Relaxed surfaces of Ba3Ga3Sn2SbO14 (P321)

Miller indices refer to the conventional cell with roughly a = 8.8 Å, c = 5.3 Å. A slab's termination, or an adsorbate's site, needn't be the most stable one. Unless it was free, the lattice is the bulk crystal's, which may come from another functional.

A (10-10) slab (6 Ba, 6 Ga, 28 O, 2 Sb and 4 Sn atoms), relaxed in r2SCAN:
46
Lattice="5.2428 0 0 0 8.8292 0 0 0 31.9283" pbc="T T F"
O 3.102 7.387 8.337
Ba 0.152 6.439 8.783
Sn 2.633 8.797 9.559
O 3.37 1.777 9.718
O 0.695 8.688 9.71
O 4.082 4.588 10.414
Ga 2.933 3.167 10.767
O 1.215 5.897 11.237
O 1.17 3.081 11.28
O 3.176 8.199 11.408
Sb 0.03 4.536 12.01
Ba 0.128 0.639 12.087
Ga 2.59 6.656 12.211
O 3.837 3.038 12.535
O 4.035 5.77 12.948
O 1.088 4.437 13.675
O 1.705 7.436 13.669
Ga 2.571 3.367 13.9
O 1.779 1.725 14.309
O 4.47 0.014 14.74
Sn 2.559 8.809 14.759
Ba 5.205 6.254 15.345
O 3.47 3.921 15.416
O 1.772 8.336 16.513
Ba 0.038 1.84 16.584
O 0.773 4.429 17.189
Sn 2.684 4.395 17.169
O 3.464 6.139 17.619
Ga 2.672 7.781 18.028
O 4.154 0.023 18.253
O 3.538 3.022 18.259
O 1.208 1.355 18.981
O 1.406 7.453 19.393
Ga 2.653 2.241 19.717
Ba 5.115 5.053 19.841
Sb 5.213 0.122 19.918
O 2.067 3.785 20.52
O 4.073 7.496 20.649
O 4.027 1.482 20.692
Ga 2.309 7.581 21.161
O 1.161 0.174 21.514
O 4.548 4.273 22.218
O 1.873 6.191 22.21
Sn 2.61 4.382 22.37
Ba 5.091 2.024 23.145
O 2.141 2.972 23.591

A (11-21) slab (12 Ba, 12 Ga, 56 O, 4 Sb and 8 Sn atoms), relaxed in r2SCAN with the first 40 atoms held:
92
Lattice="10.2684 0 0 -1.119 10.2073 0 0 0 29.4949" pbc="T T F"
Sn 0.185 4.025 12.423
O 8.537 4.422 12.356
O 7.314 9.506 12.37
Sn 4.05 0.7 12.511
Ba 7.542 1.81 12.725
O 5.867 5.505 12.654
Ba 0.977 7.694 12.725
O 0.279 2.107 12.809
Ga 7.588 5.762 13.264
O 8.652 7.266 13.29
Ga 4.901 8.17 13.264
O 4.347 9.952 13.468
Ba 3.746 4.179 13.639
O 1.163 5.116 13.657
O 2.946 1.49 13.922
O 3.465 7.172 13.944
O -0.387 9.679 13.921
Sb 8.03 8.959 14.155
Ga 1.115 1.244 14.25
O 6.28 8.047 14.48
O 5.749 2.595 14.654
O 8.629 0.557 14.841
O 7.633 5.21 15.057
O 0.842 2.285 15.747
O 0.945 7.408 15.733
Sn 2.861 7.011 15.8
Sn 6.727 3.686 15.888
O 8.544 8.492 16.031
Ba 4.773 0.473 16.102
Ba -0.05 4.796 16.102
O 2.955 5.093 16.186
Ga 8.697 0.949 16.641
Ga -0.004 8.748 16.641
O 2.179 0.045 16.667
O 8.143 2.731 16.845
Ba 6.423 7.165 17.016
O 3.84 8.102 17.034
O 3.409 2.458 17.298
O 5.623 4.477 17.299
O 6.142 10.158 17.321
O 9.349 6.577 7.925
O 1.051 9.456 8.388
O 5.439 1.584 8.8
Sn 0.069 7.867 8.897
Sn 7.235 1.081 9.23
O 4.085 6.238 9.238
Ba 3.399 8.713 9.262
O 2.983 3.353 9.41
Ba 8.5 4.835 9.407
O 6.245 9.415 9.57
O 8.735 2.089 9.778
Ba 1.233 1.192 9.892
Ga 4.68 2.998 9.886
Ga 2.426 5.145 9.974
O 1.466 6.833 9.967
O 5.958 4.291 10.055
O 9.226 8.787 10.318
O 7.026 6.771 10.482
O 0.73 4.215 10.559
Sb 5.215 5.998 10.816
Ga 7.472 8.529 10.77
O 1.891 9.862 11.291
O 3.514 5.176 11.488
O 4.733 7.827 11.497
O 5.007 2.141 11.585
Sb 1.458 1.735 17.519
Ga 3.811 4.271 17.516
O 10.008 0.891 17.946
O 8.451 5.675 18.141
O 1.145 3.558 18.254
O -0.001 8.31 18.522
O 3.617 5.412 18.943
O 4.827 0.202 19.059
Ga 3.862 1.736 19.215
Sn 5.644 10.023 19.206
O 2.147 1.182 19.331
Sn 9.335 6.811 19.419
Ba 2.67 7.848 19.424
Ba 7.847 3.37 19.489
O 5.504 8.091 19.48
O 4.894 2.983 19.983
Ga 1.062 4.078 20.122
O 0.69 5.93 20.097
O 7.785 0.86 20.414
O 6.256 5.11 20.504
Sb 4.304 4.769 20.617
Ba -0.012 0.532 20.673
O -0.214 2.986 20.746
Ga 6.221 6.942 20.734
O 7.995 7.528 20.741
O 2.631 4.049 21.199
O 4.43 6.555 21.458

A (12-31) slab (15 Ba, 15 Ga, 70 O, 5 Sb and 10 Sn atoms), relaxed in r2SCAN with the first 46 atoms held:
115
Lattice="10.2684 0 0 -1.5578 13.6189 0 0 0 29.2964" pbc="T T F"
Sn 2.423 2.348 12.186
Ga 5.358 4.143 12.504
Sb 4.915 7.461 12.575
O 3.527 3.848 12.79
Ba 5.403 0.18 12.962
Sn 7.407 12.574 12.964
Ba 9.199 2.702 13.26
O 5.631 5.759 13.345
O 3.063 7.32 13.319
O 6.803 10.753 13.36
O -0.945 12.557 13.366
O 6.194 2.823 13.544
O 1.616 10.117 13.537
O 8.598 6.906 13.647
O 1.516 1.718 13.804
O 0.724 4.715 13.792
O 7.987 0.318 13.889
Ba -0.977 9.611 14.034
O 3.988 11.396 14.16
O 5.435 8.371 14.278
Ga 5.368 10.206 14.437
O 1.724 12.992 14.403
Ga 1.562 0.01 14.58
Sn -0.254 6.078 14.717
Ga 2.681 7.873 15.035
Sb 2.238 11.191 15.106
O 0.85 7.579 15.321
Sn 6.288 2.685 15.495
Ba 2.727 3.911 15.493
Ba 6.522 6.432 15.791
O 0.387 11.05 15.85
O 5.684 0.865 15.891
O 8.204 2.669 15.897
O 2.954 9.49 15.876
O 0.497 0.228 16.068
O 3.517 6.554 16.075
O 5.921 10.636 16.178
O 9.108 5.448 16.334
O 8.316 8.445 16.323
O 5.31 4.048 16.42
Ba 6.614 13.342 16.565
O 2.869 1.508 16.691
O 2.759 12.102 16.809
O 0.605 3.103 16.934
Ga 4.249 0.318 16.968
Ga 9.153 3.741 17.111
O 0.727 2.67 7.725
Ba 8.941 6.411 8.2
Ga 9.295 2.244 8.367
O 7.294 2.432 8.493
O 9.002 8.859 8.729
O 2.065 12.886 8.676
Ba 4.574 1.612 8.803
O 4.835 10.723 8.826
O 9.331 0.529 8.87
O 1.036 5.858 8.889
Sn 1.402 3.985 9.01
O 3.444 4.074 8.984
O 6.563 5.201 9.146
O 9.234 3.932 9.311
Sn 3.55 11.935 9.488
Ga 4.798 5.063 9.771
Ga 7.967 0.397 10.081
Sb 7.442 3.629 10.078
O 4.624 13.564 10.124
Ba 6.651 9.989 10.303
Sn -0.288 8.851 10.387
Ba 0.088 12.594 10.472
O 5.508 3.493 10.766
O 1.192 3.266 10.934
O 9.404 6.988 10.909
O 1.583 8.685 10.934
O 4.261 6.28 11.02
O 7.261 12.646 11.034
O 7.97 2.006 11.091
O 2.61 11.519 11.201
O 3.323 0.94 11.252
O -1.02 10.319 11.415
Ba 1.659 6.068 11.528
O 6.643 7.698 11.664
O 7.778 4.655 11.757
Ga 7.972 6.483 11.941
O 4.361 9.206 11.856
Ga 2.615 9.848 11.972
Sn 7.281 9.769 17.307
Ga -0.004 11.468 17.599
Sb 1.152 1.18 17.658
O 8.432 11.252 17.79
Ba 0.285 8.118 17.899
Sn 3.62 6.513 18.028
O 2.991 4.652 18.329
Ba 3.772 10.294 18.389
O 0.227 13.15 18.418
O 9.545 1.237 18.469
O 5.504 6.123 18.453
O 4.833 0.877 18.647
O 8.072 3.786 18.612
Ga 1.41 3.886 18.748
O 5.566 12.252 18.679
O 6.337 8.826 18.835
O 2.717 7.9 18.937
O 0.904 10.485 18.862
Ba 5.243 3.401 19.037
O 8.549 6.829 19.025
O 0.291 5.214 19.244
O 1.726 2.2 19.268
Ga 6.746 7.121 19.373
Ga 8.66 2.143 19.773
Sn 4.542 13.44 19.767
Sb 8.735 5.108 19.95
O 7.083 1.478 20.325
Ba 0.971 12.229 20.637
O 7.05 5.71 20.72
O 3.34 12.389 20.851
O 9.158 3.502 20.958
